Crystal record: Hf2CoPtGe2 (P3m1)

This crystal was derived from Hf2CoCuGe2 (P3m1; itself a constructed crystal) by replacing Cu by Pt.

Structure relaxed by r2SCAN in our DFT code. Relaxed separately: the hybrid HSE06 (our DFT code).

Computing times, on virtual CPUs of a shared AMD EPYC server
Method | k-points | One run
r2SCAN (our DFT code) | 10×10×6 | 84 s on 1 CPU
r2SCAN-L (VASP) | 10×10×6 | not given
r2SCAN+rVV10 (our DFT code) | 10×10×6 | 52 s on 1 CPU
HSE06 (our DFT code) | 8×8×5 | 57 s on 6 CPUs
HISS+SOC (our DFT code) | 8×8×5 | 4.2 min on 16 CPUs
One run is the wall time to compute the 6-atom cell from scratch, at fixed geometry with those k-points, plus any analysis of its bands, orbitals and charges, which differs between methods.

The properties listed below are for a state with no moment on Co. The plasma energy is the unscreened one, from the bands' slopes on the Fermi surface, which was sampled on a fine grid of its own, and not on the k-mesh. It is not the plasmon's energy, which is shifted by transitions between bands. Among metals that have been measured, Drude fits to optical data mostly come within 10% of such values for simple and noble metals. They are up to about 40% lower for transition metals and their compounds, and lower still for strongly correlated ones. The mean over directions is a root mean square, and can be far from the value in any one direction: here the values in the basal plane and along c differ by a factor of up to 1.6. Spin-orbit coupling can matter with Hf and Pt: in tests on metals with 5d elements, it lowered the plasma energy by 5% typically and 17% at most. The resistivity is only the part that phonons cause in a perfect, ordered crystal, by the Boltzmann equation with harmonic phonons and no thermal expansion. In tests, half of 74 compounds measured 1.1 to 2 times r2SCAN's value, or 1.2 to 2.1 times PBEsol's, in part from their defects. A quarter measured more, carbides often several times as much, and a few about a third less than was computed. Spin-orbit coupling is left out, and can matter with Hf or Pt: in tests with Ta, W, Re, Ir and Pt, leaving it out put the resistivity 4 to 36% low. The mean over directions is the inverse of the mean conductivity, and is near a polycrystal's value. HSE06 tends to make a metal's bands too wide and its moments too large, so a GGA is often nearer to measurement.

The crystal is trigonal, P3m1 (No. 156), with a = 4.150 Å, c = 6.650 Å. Its sites are Co 1b (1/3, 2/3, 0.165); Pt 1c (2/3, 1/3, 0.667); Ge 1b (1/3, 2/3, 0.786), 1c (2/3, 1/3, 0.250); Hf 1a (0, 0, 0.001), 1a (0, 0, 0.479).

At 0 K, r2SCAN finds no imaginary vibration in a supercell of 192 atoms.

Formation energy (eV/atom): r2SCAN gives −0.746, HSE06 gives −0.739
Volume per atom (Å³): r2SCAN gives 16.53, HSE06 gives 16.45
Resistivity from phonons at 300 K (mean over directions), in μΩ cm: r2SCAN gives 59.8
Drude plasma energy (mean over directions), in eV: r2SCAN gives 2.66

It has no band gap in r2SCAN, and the states at the Fermi level are mainly Co d and Hf d. It has none in HSE06 or HISS+SOC either.